Relaxed structures from a DFT study of B at the Σ5 (310)[001] symmetric tilt grain boundary in fcc Ir

They can include metastable forms and reference structures, such as a clean host or a free molecule. Learned potentials proposed many of the starting structures, and made any amorphous part.

A periodic cell (BIr175), relaxed in r2SCAN with the first 24 atoms held:
176
Lattice="7.69 6.0794 0 -7.69 6.0794 0 0 0 27.5599" pbc="T T T"
Ir -0.961 2.527 0.591
Ir 2.884 2.526 0.591
Ir -0.961 8.606 0.591
Ir 2.884 8.606 0.591
Ir -6.729 6.672 1.089
Ir -2.884 6.672 1.089
Ir 0.961 6.672 1.089
Ir 4.806 6.672 1.089
Ir -4.806 4.866 1.811
Ir -0.961 4.866 1.811
Ir 2.884 4.866 1.811
Ir -0.961 10.945 1.811
Ir -0.961 1.826 25.749
Ir -4.806 7.905 25.749
Ir -0.961 7.905 25.749
Ir 2.884 7.905 25.749
Ir -2.884 3.633 26.471
Ir 0.961 3.632 26.471
Ir -2.884 9.712 26.471
Ir 0.961 9.712 26.471
Ir -4.806 5.566 26.968
Ir -0.961 5.566 26.968
Ir 2.884 5.566 26.968
Ir 6.729 5.566 26.968
Ir -2.883 3.014 2.312
Ir 0.962 3.014 2.311
Ir -2.883 9.093 2.316
Ir 0.962 9.093 2.311
Ir -0.962 1.217 2.91
Ir -4.805 7.299 2.912
Ir -0.962 7.299 2.912
Ir 2.884 7.296 2.911
Ir -6.729 5.443 3.537
Ir -2.885 5.444 3.538
Ir 0.959 5.443 3.537
Ir 4.805 5.437 3.552
Ir -0.965 3.628 4.181
Ir 2.88 3.63 4.184
Ir -0.962 9.71 4.184
Ir 2.884 9.707 4.181
Ir 0.962 1.815 4.749
Ir 0.958 7.894 4.749
Ir 4.805 7.895 4.746
Ir -2.885 7.893 4.757
Ir -4.805 6.06 5.356
Ir -0.964 6.06 5.356
Ir 2.872 6.065 5.359
Ir 6.738 6.065 5.359
Ir -2.885 4.243 5.975
Ir 0.961 4.239 5.971
Ir 4.804 4.241 5.982
Ir 0.958 10.318 5.971
Ir -0.962 2.4 6.592
Ir 2.885 2.398 6.602
Ir -0.965 8.477 6.602
Ir 2.882 8.479 6.592
Ir -6.724 6.683 7.168
Ir -2.886 6.684 7.191
Ir 0.954 6.683 7.169
Ir 4.804 6.694 7.166
Ir -4.805 4.839 7.793
Ir -0.966 4.839 7.794
Ir 2.879 4.832 7.79
Ir -0.959 10.912 7.79
Ir -2.887 3.028 8.414
Ir 0.955 3.022 8.405
Ir -2.886 9.082 8.429
Ir 0.962 9.101 8.406
Ir -0.963 1.186 9.007
Ir -4.792 7.268 9.035
Ir -0.98 7.268 9.035
Ir 2.879 7.265 9.008
Ir 4.804 5.431 9.563
Ir -6.732 5.451 9.576
Ir -2.887 5.498 9.608
Ir 0.961 5.45 9.576
Ir -0.96 3.639 10.218
Ir 2.884 3.624 10.205
Ir -0.965 9.703 10.203
Ir 2.878 9.718 10.218
Ir 0.98 1.774 10.839
Ir 0.936 7.854 10.839
Ir 4.803 7.855 10.854
Ir -4.79 6.069 11.433
Ir -0.986 6.069 11.433
Ir 2.881 6.067 11.439
Ir 6.724 6.066 11.438
Ir -2.888 4.207 11.917
Ir 4.802 4.257 11.894
Ir 0.945 4.229 11.953
Ir 0.97 10.307 11.953
B -2.887 8.399 12.643
Ir -0.969 2.413 12.682
Ir 2.768 2.414 12.692
Ir -0.852 8.493 12.694
Ir 2.886 8.493 12.682
Ir -6.746 6.548 13.181
Ir -2.886 6.45 13.217
Ir 0.973 6.548 13.181
Ir 4.804 6.547 13.19
Ir -2.884 3.566 14.351
Ir 0.947 3.586 14.376
Ir -2.885 9.723 14.378
Ir 0.972 9.665 14.376
Ir -4.824 5.485 14.885
Ir -0.948 5.486 14.885
Ir 2.877 5.515 14.893
Ir 6.73 5.514 14.894
Ir 0.958 1.235 15.58
Ir -2.887 7.313 15.591
Ir 0.957 7.315 15.581
Ir 4.803 7.311 15.589
Ir -0.969 3.08 16.095
Ir 2.883 3.087 16.102
Ir -0.966 9.167 16.102
Ir 2.885 9.16 16.095
Ir -2.887 4.877 16.69
Ir 0.96 4.878 16.708
Ir 4.802 4.892 16.737
Ir 0.956 10.958 16.708
Ir -4.808 6.728 17.317
Ir -0.964 6.729 17.318
Ir 2.879 6.731 17.324
Ir 6.729 6.731 17.325
Ir -2.885 2.462 17.968
Ir 0.963 2.461 17.964
Ir -2.884 8.546 17.967
Ir 0.958 8.54 17.965
Ir -4.807 4.27 18.538
Ir -0.965 4.27 18.538
Ir 2.882 4.271 18.544
Ir -0.963 10.351 18.544
Ir -6.729 6.103 19.141
Ir -2.887 6.099 19.137
Ir 0.957 6.103 19.141
Ir 4.804 6.108 19.156
Ir -0.96 1.838 19.761
Ir -4.807 7.915 19.759
Ir -0.963 7.914 19.759
Ir 2.881 7.917 19.761
Ir -2.886 3.674 20.387
Ir 0.958 3.675 20.387
Ir -2.885 9.755 20.391
Ir 0.961 9.755 20.387
Ir -4.807 5.47 20.956
Ir -0.963 5.47 20.956
Ir 2.882 5.471 20.96
Ir 6.729 5.471 20.96
Ir 0.96 1.23 21.585
Ir -2.885 7.309 21.583
Ir 0.959 7.31 21.585
Ir 4.805 7.311 21.586
Ir -0.962 3.044 22.204
Ir 2.884 3.044 22.202
Ir -0.96 9.123 22.202
Ir 2.884 9.124 22.204
Ir -2.884 4.874 22.806
Ir 0.961 4.873 22.806
Ir 4.806 4.872 22.807
Ir 0.962 10.952 22.807
Ir -4.808 6.684 23.373
Ir -0.963 6.684 23.373
Ir 2.882 6.685 23.374
Ir 6.727 6.685 23.374
Ir -2.884 2.416 24.023
Ir 0.961 2.416 24.022
Ir -2.884 8.494 24.021
Ir 0.961 8.495 24.023
Ir -4.804 4.266 24.647
Ir -0.961 4.266 24.647
Ir 2.885 4.266 24.646
Ir -0.961 10.345 24.646
Ir -6.728 6.06 25.246
Ir -2.883 6.06 25.246
Ir 0.962 6.06 25.245
Ir 4.807 6.06 25.246

A slab (BIr176), relaxed in r2SCAN with the first 24 atoms held:
177
Lattice="7.69 6.0794 0 -7.69 6.0794 0 0 0 39.18" pbc="T T F"
Ir -0.961 1.838 17.777
Ir -4.806 7.916 17.777
Ir -0.96 7.917 17.777
Ir 2.884 7.917 17.777
Ir -2.883 3.642 18.5
Ir 0.962 3.641 18.5
Ir -2.883 9.721 18.5
Ir 0.962 9.721 18.5
Ir -4.806 5.579 18.999
Ir -0.961 5.579 18.999
Ir 2.884 5.579 18.999
Ir 6.73 5.579 18.999
Ir -0.961 2.539 20.18
Ir 2.884 2.539 20.18
Ir -0.96 8.618 20.18
Ir 2.884 8.618 20.18
Ir -6.728 6.681 20.678
Ir -2.883 6.681 20.678
Ir 0.962 6.681 20.678
Ir 4.807 6.681 20.678
Ir -4.806 4.878 21.401
Ir -0.961 4.878 21.401
Ir 2.884 4.877 21.401
Ir -0.96 10.957 21.401
B 0.959 5.706 6.24
Ir 0.96 3.626 6.455
Ir -2.899 3.671 6.486
Ir -2.875 9.751 6.487
Ir 0.958 9.798 6.478
Ir -4.808 5.449 7.034
Ir 6.724 5.449 7.035
Ir -1.001 5.455 6.966
Ir 2.919 5.454 6.966
Ir 0.959 7.348 7.47
Ir 0.959 1.188 7.572
Ir -2.89 7.294 7.562
Ir 4.808 7.294 7.562
Ir -0.966 3.02 8.083
Ir 2.885 3.02 8.083
Ir -0.96 9.105 8.091
Ir 2.877 9.105 8.089
Ir -2.899 4.894 8.769
Ir 0.961 4.891 8.771
Ir 4.818 4.895 8.77
Ir 0.96 10.965 8.774
Ir -4.807 6.738 9.357
Ir -0.966 6.739 9.357
Ir 2.886 6.739 9.357
Ir 6.727 6.738 9.357
Ir -2.884 2.443 9.959
Ir 0.961 2.442 9.953
Ir -2.884 8.522 9.96
Ir 0.961 8.518 9.974
Ir -0.959 4.264 10.549
Ir 2.88 4.264 10.55
Ir -4.814 4.26 10.573
Ir -0.955 10.34 10.574
Ir -6.73 6.096 11.168
Ir -2.878 6.091 11.164
Ir 0.96 6.093 11.152
Ir 4.798 6.091 11.165
Ir -0.964 1.834 11.796
Ir -4.806 7.913 11.796
Ir -0.962 7.91 11.797
Ir 2.882 7.91 11.797
Ir -2.882 3.654 12.392
Ir 0.96 3.654 12.393
Ir -2.887 9.734 12.392
Ir 0.961 9.74 12.401
Ir -4.801 5.468 12.982
Ir -0.959 5.464 12.982
Ir 2.881 5.465 12.982
Ir 6.723 5.469 12.983
Ir 0.961 1.23 13.616
Ir -2.885 7.31 13.616
Ir 0.961 7.308 13.614
Ir 4.806 7.31 13.616
Ir -0.96 3.044 14.231
Ir 2.882 3.044 14.23
Ir -0.963 9.123 14.231
Ir 2.883 9.123 14.231
Ir -2.884 4.872 14.825
Ir 0.96 4.873 14.825
Ir 4.805 4.872 14.826
Ir 0.96 10.95 14.825
Ir -4.806 6.685 15.398
Ir -0.962 6.686 15.397
Ir 2.884 6.686 15.397
Ir 6.728 6.685 15.398
Ir -2.883 2.423 16.052
Ir 0.961 2.423 16.05
Ir -2.885 8.501 16.052
Ir 0.961 8.502 16.052
Ir -4.805 4.273 16.672
Ir -0.961 4.274 16.672
Ir 2.884 4.274 16.672
Ir -0.961 10.353 16.673
Ir -6.728 6.065 17.273
Ir -2.883 6.067 17.275
Ir 0.961 6.066 17.274
Ir 4.806 6.067 17.275
Ir -2.884 3.026 21.904
Ir 0.961 3.026 21.904
Ir -2.884 9.106 21.904
Ir 0.961 9.106 21.904
Ir -0.961 1.233 22.507
Ir -4.805 7.313 22.507
Ir -0.961 7.313 22.507
Ir 2.884 7.313 22.507
Ir -6.729 5.462 23.128
Ir -2.884 5.462 23.128
Ir 0.961 5.462 23.128
Ir 4.806 5.462 23.127
Ir -0.961 3.646 23.781
Ir 2.884 3.646 23.781
Ir -0.961 9.726 23.781
Ir 2.884 9.726 23.781
Ir 0.96 1.833 24.352
Ir -2.885 7.912 24.352
Ir 0.96 7.912 24.352
Ir 4.805 7.912 24.352
Ir -4.807 6.084 24.949
Ir -0.962 6.084 24.949
Ir 2.883 6.084 24.949
Ir 6.728 6.084 24.949
Ir -2.885 4.27 25.563
Ir 0.96 4.27 25.563
Ir 4.805 4.27 25.563
Ir 0.96 10.349 25.563
Ir -0.961 2.427 26.195
Ir 2.884 2.426 26.195
Ir -0.961 8.506 26.195
Ir 2.883 8.506 26.195
Ir -6.73 6.695 26.786
Ir -2.885 6.695 26.786
Ir 0.96 6.695 26.785
Ir 4.805 6.695 26.786
Ir -4.808 4.873 27.383
Ir -0.963 4.873 27.383
Ir 2.882 4.873 27.383
Ir -0.963 10.953 27.383
Ir -2.885 3.053 28.013
Ir 0.96 3.053 28.013
Ir -2.885 9.132 28.013
Ir 0.96 9.132 28.013
Ir -0.962 1.223 28.616
Ir -4.807 7.302 28.616
Ir -0.962 7.302 28.616
Ir 2.883 7.302 28.616
Ir -6.73 5.48 29.218
Ir -2.885 5.48 29.218
Ir 0.96 5.48 29.218
Ir 4.805 5.48 29.218
Ir -0.962 3.697 29.824
Ir 2.883 3.697 29.824
Ir -0.962 9.776 29.824
Ir 2.883 9.776 29.824
Ir 0.96 1.86 30.42
Ir -2.885 7.94 30.42
Ir 0.96 7.94 30.42
Ir 4.805 7.94 30.42
Ir -4.81 6.066 31.091
Ir -0.965 6.066 31.091
Ir 2.88 6.066 31.091
Ir 6.725 6.066 31.091
Ir -2.886 4.254 31.621
Ir 0.959 4.254 31.621
Ir 4.804 4.254 31.621
Ir 0.959 10.333 31.621
Ir -0.965 2.406 32.15
Ir 2.88 2.406 32.15
Ir -0.965 8.485 32.15
Ir 2.88 8.485 32.15
Ir -6.733 6.712 32.69
Ir -2.888 6.712 32.69
Ir 0.957 6.712 32.69
Ir 4.802 6.712 32.69

A slab (BIr175), relaxed in r2SCAN with the first 24 atoms held:
176
Lattice="7.69 6.0794 0 -7.69 6.0794 0 0 0 39.18" pbc="T T F"
Ir -0.961 1.838 17.777
Ir -4.806 7.916 17.777
Ir -0.96 7.917 17.777
Ir 2.884 7.917 17.777
Ir -2.883 3.642 18.5
Ir 0.962 3.641 18.5
Ir -2.883 9.721 18.5
Ir 0.962 9.721 18.5
Ir -4.806 5.579 18.999
Ir -0.961 5.579 18.999
Ir 2.884 5.579 18.999
Ir 6.73 5.579 18.999
Ir -0.961 2.539 20.18
Ir 2.884 2.539 20.18
Ir -0.96 8.618 20.18
Ir 2.884 8.618 20.18
Ir -6.728 6.681 20.678
Ir -2.883 6.681 20.678
Ir 0.962 6.681 20.678
Ir 4.807 6.681 20.678
Ir -4.806 4.878 21.401
Ir -0.961 4.878 21.401
Ir 2.884 4.877 21.401
Ir -0.96 10.957 21.401
Ir -2.888 3.674 6.49
Ir 0.957 3.674 6.49
Ir -2.888 9.753 6.49
Ir 0.957 9.753 6.49
Ir -4.81 5.447 7.03
Ir -0.965 5.447 7.03
Ir 2.88 5.447 7.03
Ir 6.725 5.447 7.03
Ir 0.959 1.216 7.559
Ir -2.886 7.295 7.559
Ir 0.959 7.295 7.559
Ir 4.804 7.295 7.559
Ir -0.965 3.028 8.089
Ir 2.88 3.028 8.089
Ir -0.965 9.108 8.089
Ir 2.88 9.108 8.089
Ir -2.885 4.901 8.759
Ir 0.96 4.901 8.759
Ir 4.805 4.901 8.759
Ir 0.96 10.981 8.759
Ir -4.807 6.738 9.355
Ir -0.962 6.738 9.355
Ir 2.883 6.738 9.355
Ir 6.728 6.738 9.355
Ir -2.885 2.441 9.961
Ir 0.96 2.441 9.961
Ir -2.885 8.521 9.961
Ir 0.96 8.521 9.961
Ir -4.807 4.264 10.563
Ir -0.962 4.264 10.563
Ir 2.883 4.264 10.563
Ir -0.962 10.343 10.563
Ir -6.73 6.094 11.166
Ir -2.885 6.094 11.166
Ir 0.96 6.094 11.166
Ir 4.805 6.094 11.166
Ir -0.963 1.835 11.796
Ir -4.808 7.914 11.796
Ir -0.963 7.914 11.796
Ir 2.882 7.914 11.796
Ir -2.885 3.657 12.393
Ir 0.96 3.657 12.393
Ir -2.885 9.736 12.393
Ir 0.96 9.736 12.393
Ir -4.807 5.467 12.983
Ir -0.962 5.467 12.983
Ir 2.883 5.467 12.983
Ir 6.728 5.467 12.983
Ir 0.96 1.231 13.616
Ir -2.885 7.31 13.616
Ir 0.96 7.31 13.616
Ir 4.805 7.31 13.616
Ir -0.962 3.045 14.23
Ir 2.883 3.045 14.23
Ir -0.962 9.125 14.23
Ir 2.883 9.125 14.23
Ir -2.885 4.873 14.826
Ir 0.96 4.873 14.826
Ir 4.805 4.873 14.827
Ir 0.96 10.952 14.826
Ir -4.806 6.686 15.397
Ir -0.961 6.686 15.398
Ir 2.884 6.686 15.398
Ir 6.729 6.686 15.397
Ir -2.884 2.423 16.051
Ir 0.961 2.423 16.051
Ir -2.884 8.502 16.051
Ir 0.961 8.502 16.051
Ir -4.806 4.274 16.672
Ir -0.96 4.274 16.672
Ir 2.884 4.274 16.672
Ir -0.96 10.353 16.672
Ir -6.728 6.066 17.274
Ir -2.884 6.066 17.275
Ir 0.961 6.066 17.275
Ir 4.806 6.067 17.275
Ir -2.883 3.026 21.903
Ir 0.961 3.026 21.903
Ir -2.883 9.106 21.906
Ir 0.961 9.105 21.903
Ir -0.963 1.231 22.505
Ir -4.806 7.312 22.506
Ir -0.961 7.312 22.505
Ir 2.887 7.31 22.505
Ir -6.73 5.46 23.127
Ir -2.884 5.461 23.126
Ir 0.962 5.46 23.127
Ir 4.806 5.454 23.137
Ir -0.961 3.644 23.779
Ir 2.882 3.642 23.782
Ir -0.96 9.721 23.782
Ir 2.883 9.723 23.779
Ir 0.96 1.829 24.35
Ir 0.96 7.91 24.35
Ir -2.884 7.909 24.35
Ir 4.805 7.908 24.353
Ir -4.806 6.081 24.945
Ir -0.962 6.081 24.945
Ir 2.882 6.081 24.947
Ir 6.73 6.082 24.947
Ir -2.885 4.264 25.558
Ir 0.957 4.266 25.561
Ir 4.805 4.264 25.577
Ir 0.964 10.345 25.561
Ir -0.959 2.422 26.192
Ir 2.882 2.421 26.197
Ir -0.96 8.502 26.197
Ir 2.881 8.502 26.192
Ir -6.726 6.693 26.78
Ir -2.885 6.694 26.789
Ir 0.956 6.692 26.78
Ir 4.804 6.693 26.779
Ir -4.802 4.871 27.386
Ir -0.969 4.871 27.385
Ir 2.875 4.867 27.392
Ir -0.954 10.948 27.391
Ir 0.962 3.048 28.015
Ir -2.886 3.053 28.008
Ir -2.885 9.128 27.995
Ir 0.958 9.129 28.016
Ir -0.956 1.22 28.612
Ir -4.804 7.3 28.609
Ir -0.966 7.301 28.611
Ir 2.877 7.299 28.611
Ir -6.73 5.476 29.2
Ir -2.885 5.48 29.221
Ir 0.96 5.476 29.198
Ir 4.804 5.474 29.203
Ir -0.958 3.69 29.811
Ir 2.896 3.678 29.826
Ir -0.975 9.757 29.826
Ir 2.879 9.769 29.812
Ir 0.965 1.843 30.411
Ir 0.954 7.922 30.41
Ir 4.805 7.903 30.386
Ir -2.886 7.955 30.509
Ir 2.893 6.05 31.075
Ir 6.713 6.05 31.073
Ir -4.844 6.075 31.147
Ir -0.93 6.077 31.149
Ir -2.886 4.153 31.64
Ir 4.804 4.242 31.64
Ir 0.941 4.256 31.61
Ir 0.975 10.335 31.612
B -2.887 6.23 31.723
Ir -0.964 2.389 32.132
Ir 2.88 8.469 32.133
Ir 2.806 2.466 32.17
Ir -0.889 8.547 32.171
Ir -6.773 6.73 32.697
Ir 0.999 6.73 32.697
Ir 4.803 6.699 32.683

A slab (BIr176), relaxed in r2SCAN with the first 24 atoms held:
177
Lattice="7.69 6.0794 0 -7.69 6.0794 0 0 0 39.18" pbc="T T F"
Ir -0.961 1.838 17.777
Ir -4.806 7.916 17.777
Ir -0.96 7.917 17.777
Ir 2.884 7.917 17.777
Ir -2.883 3.642 18.5
Ir 0.962 3.641 18.5
Ir -2.883 9.721 18.5
Ir 0.962 9.721 18.5
Ir -4.806 5.579 18.999
Ir -0.961 5.579 18.999
Ir 2.884 5.579 18.999
Ir 6.73 5.579 18.999
Ir -0.961 2.539 20.18
Ir 2.884 2.539 20.18
Ir -0.96 8.618 20.18
Ir 2.884 8.618 20.18
Ir -6.728 6.681 20.678
Ir -2.883 6.681 20.678
Ir 0.962 6.681 20.678
Ir 4.807 6.681 20.678
Ir -4.806 4.878 21.401
Ir -0.961 4.878 21.401
Ir 2.884 4.877 21.401
Ir -0.96 10.957 21.401
Ir -2.888 3.671 6.491
Ir 0.957 3.671 6.491
Ir -2.888 9.751 6.491
Ir 0.957 9.75 6.491
Ir -4.81 5.445 7.03
Ir -0.965 5.445 7.03
Ir 2.88 5.445 7.03
Ir 6.725 5.445 7.03
Ir 0.959 1.213 7.56
Ir -2.886 7.293 7.56
Ir 0.959 7.292 7.56
Ir 4.804 7.293 7.56
Ir -0.965 3.026 8.089
Ir 2.88 3.026 8.089
Ir -0.965 9.105 8.089
Ir 2.88 9.105 8.089
Ir -2.885 4.899 8.76
Ir 0.96 4.899 8.76
Ir 4.805 4.899 8.76
Ir 0.96 10.978 8.76
Ir -4.807 6.736 9.356
Ir -0.962 6.736 9.356
Ir 2.883 6.736 9.356
Ir 6.728 6.735 9.356
Ir -2.885 2.439 9.961
Ir 0.96 2.439 9.961
Ir -2.885 8.518 9.961
Ir 0.96 8.518 9.961
Ir -4.807 4.261 10.563
Ir -0.962 4.261 10.563
Ir 2.883 4.261 10.563
Ir -0.962 10.341 10.563
Ir -6.73 6.091 11.167
Ir -2.885 6.091 11.167
Ir 0.96 6.091 11.167
Ir 4.805 6.091 11.167
Ir -0.963 1.832 11.796
Ir -4.808 7.912 11.796
Ir -0.963 7.912 11.796
Ir 2.882 7.912 11.796
Ir -2.885 3.655 12.394
Ir 0.96 3.655 12.394
Ir -2.885 9.734 12.394
Ir 0.96 9.734 12.394
Ir -4.806 5.465 12.984
Ir -0.961 5.465 12.984
Ir 2.884 5.465 12.984
Ir 6.729 5.465 12.984
Ir 0.96 1.229 13.616
Ir -2.885 7.309 13.616
Ir 0.961 7.309 13.616
Ir 4.805 7.309 13.616
Ir -0.962 3.044 14.23
Ir 2.883 3.044 14.23
Ir -0.962 9.123 14.23
Ir 2.883 9.123 14.23
Ir -2.885 4.872 14.827
Ir 0.96 4.872 14.827
Ir 4.805 4.872 14.827
Ir 0.96 10.951 14.826
Ir -4.806 6.685 15.398
Ir -0.961 6.685 15.398
Ir 2.884 6.685 15.398
Ir 6.729 6.685 15.398
Ir -2.884 2.422 16.051
Ir 0.961 2.422 16.051
Ir -2.884 8.501 16.051
Ir 0.961 8.501 16.051
Ir -4.805 4.273 16.672
Ir -0.961 4.273 16.672
Ir 2.884 4.273 16.672
Ir -0.96 10.352 16.672
Ir -6.729 6.066 17.274
Ir -2.884 6.066 17.275
Ir 0.961 6.066 17.275
Ir 4.806 6.066 17.275
Ir -2.883 3.027 21.904
Ir 0.961 3.027 21.904
Ir -2.883 9.107 21.904
Ir 0.961 9.106 21.904
Ir -0.96 1.234 22.506
Ir -4.806 7.313 22.506
Ir -0.961 7.313 22.505
Ir 2.884 7.313 22.505
Ir -6.729 5.463 23.127
Ir -2.884 5.462 23.127
Ir 0.96 5.462 23.129
Ir 4.807 5.462 23.128
Ir -0.961 3.646 23.782
Ir 2.884 3.647 23.782
Ir -0.961 9.726 23.782
Ir 2.884 9.725 23.78
Ir 0.961 1.832 24.352
Ir -2.885 7.912 24.352
Ir 0.96 7.911 24.352
Ir 4.806 7.91 24.353
Ir -4.806 6.085 24.948
Ir -0.962 6.085 24.948
Ir 2.883 6.083 24.949
Ir 6.729 6.086 24.948
Ir -2.884 4.272 25.561
Ir 0.961 4.269 25.562
Ir 4.806 4.269 25.562
Ir 0.959 10.351 25.561
Ir -0.957 2.428 26.198
Ir 2.883 2.425 26.197
Ir -0.965 8.508 26.198
Ir 2.885 8.51 26.186
Ir -6.732 6.695 26.784
Ir -2.883 6.695 26.784
Ir 0.959 6.695 26.786
Ir 4.808 6.696 26.786
Ir -4.808 4.878 27.38
Ir -0.96 4.873 27.384
Ir 2.882 4.873 27.389
Ir -0.965 10.952 27.384
Ir -2.888 3.053 28.004
Ir 0.965 3.057 28.025
Ir -2.891 9.136 28.023
Ir 0.964 9.133 28.004
Ir -0.96 1.226 28.619
Ir -4.807 7.306 28.624
Ir -0.963 7.307 28.619
Ir 2.881 7.305 28.601
Ir -6.729 5.482 29.218
Ir -2.885 5.482 29.218
Ir 0.957 5.484 29.212
Ir 4.808 5.484 29.212
Ir -0.967 3.695 29.812
Ir 2.883 3.683 29.807
Ir -0.959 9.773 29.811
Ir 2.883 9.767 29.806
Ir 0.956 1.852 30.422
Ir -2.881 7.932 30.422
Ir 0.969 7.935 30.418
Ir 4.796 7.934 30.418
Ir -4.808 6.044 31.062
Ir -0.962 6.063 31.09
Ir 2.881 6.139 31.1
Ir 6.723 6.063 31.089
Ir -2.886 4.254 31.618
Ir 0.959 10.334 31.617
Ir 0.881 4.263 31.709
Ir 4.883 4.263 31.711
Ir -0.97 2.403 32.148
Ir -0.959 8.483 32.147
Ir 2.881 2.347 32.245
Ir 2.881 8.526 32.158
B 2.882 4.405 32.269
Ir -6.727 6.683 32.687
Ir -2.892 6.683 32.686
Ir 0.918 6.776 32.723
Ir 4.843 6.774 32.723

A slab (BIr176), relaxed in r2SCAN with the first 24 atoms held:
177
Lattice="7.69 6.0794 0 -7.69 6.0794 0 0 0 39.18" pbc="T T F"
Ir -0.961 1.838 17.777
Ir -4.806 7.916 17.777
Ir -0.96 7.917 17.777
Ir 2.884 7.917 17.777
Ir -2.883 3.642 18.5
Ir 0.962 3.641 18.5
Ir -2.883 9.721 18.5
Ir 0.962 9.721 18.5
Ir -4.806 5.579 18.999
Ir -0.961 5.579 18.999
Ir 2.884 5.579 18.999
Ir 6.73 5.579 18.999
Ir -0.961 2.539 20.18
Ir 2.884 2.539 20.18
Ir -0.96 8.618 20.18
Ir 2.884 8.618 20.18
Ir -6.728 6.681 20.678
Ir -2.883 6.681 20.678
Ir 0.962 6.681 20.678
Ir 4.807 6.681 20.678
Ir -4.806 4.878 21.401
Ir -0.961 4.878 21.401
Ir 2.884 4.877 21.401
Ir -0.96 10.957 21.401
B 2.882 3.71 5.973
Ir 0.931 3.667 6.43
Ir -2.857 9.747 6.429
Ir -2.883 3.665 6.494
Ir 0.955 9.744 6.494
Ir -4.809 5.438 7.03
Ir -0.964 5.44 7.03
Ir 6.728 5.441 7.03
Ir 2.881 5.572 6.981
Ir 0.949 1.2 7.565
Ir -2.877 7.28 7.566
Ir 0.951 7.298 7.559
Ir 4.815 7.298 7.558
Ir -0.971 3.026 8.108
Ir 2.882 3.021 8.131
Ir -0.956 9.105 8.107
Ir 2.882 9.106 8.099
Ir 0.951 4.895 8.746
Ir 4.815 4.896 8.745
Ir -2.882 4.898 8.762
Ir 0.959 10.978 8.762
Ir -4.805 6.733 9.351
Ir -0.96 6.74 9.352
Ir 2.884 6.716 9.354
Ir 6.727 6.739 9.352
Ir -2.897 2.436 9.977
Ir 0.963 2.444 9.954
Ir -2.885 8.523 9.954
Ir 0.975 8.516 9.978
Ir -4.807 4.267 10.562
Ir -0.96 4.256 10.565
Ir 2.883 4.264 10.552
Ir -0.963 10.336 10.565
Ir -6.731 6.093 11.168
Ir -2.882 6.092 11.168
Ir 0.962 6.088 11.165
Ir 4.803 6.088 11.165
Ir -0.965 1.831 11.797
Ir -4.808 7.912 11.797
Ir -0.959 7.91 11.797
Ir 2.883 7.913 11.8
Ir -2.881 3.658 12.395
Ir 0.96 3.652 12.395
Ir -2.883 9.732 12.395
Ir 0.958 9.738 12.395
Ir -4.806 5.466 12.986
Ir -0.96 5.467 12.984
Ir 2.884 5.46 12.982
Ir 6.728 5.468 12.983
Ir 0.96 1.228 13.617
Ir -2.884 7.308 13.617
Ir 0.964 7.307 13.615
Ir 4.802 7.306 13.615
Ir -0.962 3.043 14.23
Ir 2.884 3.045 14.229
Ir -0.961 9.122 14.23
Ir 2.883 9.126 14.235
Ir -2.885 4.872 14.829
Ir 0.961 4.872 14.826
Ir 4.805 4.872 14.826
Ir 0.961 10.952 14.829
Ir -4.806 6.686 15.398
Ir -0.962 6.684 15.399
Ir 2.884 6.686 15.4
Ir 6.73 6.684 15.399
Ir -2.882 2.421 16.051
Ir 0.961 2.423 16.052
Ir -2.883 8.502 16.051
Ir 0.96 8.5 16.05
Ir -4.805 4.272 16.672
Ir -0.96 4.273 16.672
Ir 2.884 4.272 16.673
Ir -0.96 10.353 16.673
Ir -6.728 6.066 17.276
Ir -2.883 6.066 17.276
Ir 0.961 6.066 17.274
Ir 4.806 6.066 17.274
Ir -2.884 3.026 21.904
Ir 0.961 3.026 21.904
Ir -2.884 9.106 21.903
Ir 0.962 9.106 21.904
Ir -0.961 1.233 22.506
Ir -4.805 7.313 22.506
Ir -0.961 7.313 22.506
Ir 2.885 7.313 22.506
Ir -6.729 5.462 23.127
Ir -2.884 5.462 23.127
Ir 0.961 5.462 23.127
Ir 4.806 5.462 23.127
Ir -0.961 3.646 23.78
Ir 2.884 3.646 23.78
Ir -0.961 9.725 23.78
Ir 2.884 9.725 23.78
Ir 0.96 1.832 24.352
Ir -2.885 7.912 24.351
Ir 0.96 7.911 24.351
Ir 4.805 7.912 24.351
Ir -4.807 6.084 24.948
Ir -0.962 6.084 24.948
Ir 2.883 6.084 24.948
Ir 6.728 6.084 24.948
Ir -2.885 4.269 25.562
Ir 0.96 4.269 25.562
Ir 4.805 4.269 25.562
Ir 0.96 10.348 25.562
Ir -0.961 2.426 26.194
Ir 2.884 2.426 26.194
Ir -0.961 8.505 26.194
Ir 2.884 8.505 26.194
Ir -6.73 6.694 26.784
Ir -2.885 6.694 26.784
Ir 0.96 6.694 26.784
Ir 4.805 6.694 26.784
Ir -4.808 4.872 27.382
Ir -0.963 4.872 27.382
Ir 2.882 4.872 27.382
Ir -0.963 10.952 27.382
Ir -2.885 3.052 28.011
Ir 0.96 3.052 28.011
Ir -2.885 9.131 28.011
Ir 0.96 9.131 28.011
Ir -0.962 1.222 28.614
Ir -4.807 7.301 28.614
Ir -0.962 7.301 28.614
Ir 2.883 7.301 28.614
Ir -6.729 5.479 29.217
Ir -2.884 5.479 29.216
Ir 0.961 5.479 29.216
Ir 4.805 5.479 29.216
Ir -0.962 3.696 29.822
Ir 2.883 3.696 29.822
Ir -0.962 9.775 29.822
Ir 2.883 9.775 29.822
Ir 0.96 1.859 30.418
Ir -2.885 7.938 30.418
Ir 0.96 7.939 30.418
Ir 4.805 7.939 30.418
Ir -4.809 6.065 31.089
Ir -0.965 6.065 31.089
Ir 2.88 6.065 31.089
Ir 6.725 6.065 31.089
Ir -2.886 4.253 31.618
Ir 0.959 4.253 31.618
Ir 4.804 4.253 31.618
Ir 0.959 10.332 31.618
Ir -0.965 2.405 32.148
Ir 2.881 2.405 32.147
Ir -0.964 8.484 32.147
Ir 2.88 8.484 32.148
Ir -6.733 6.711 32.687
Ir -2.887 6.711 32.687
Ir 0.957 6.711 32.687
Ir 4.802 6.711 32.687
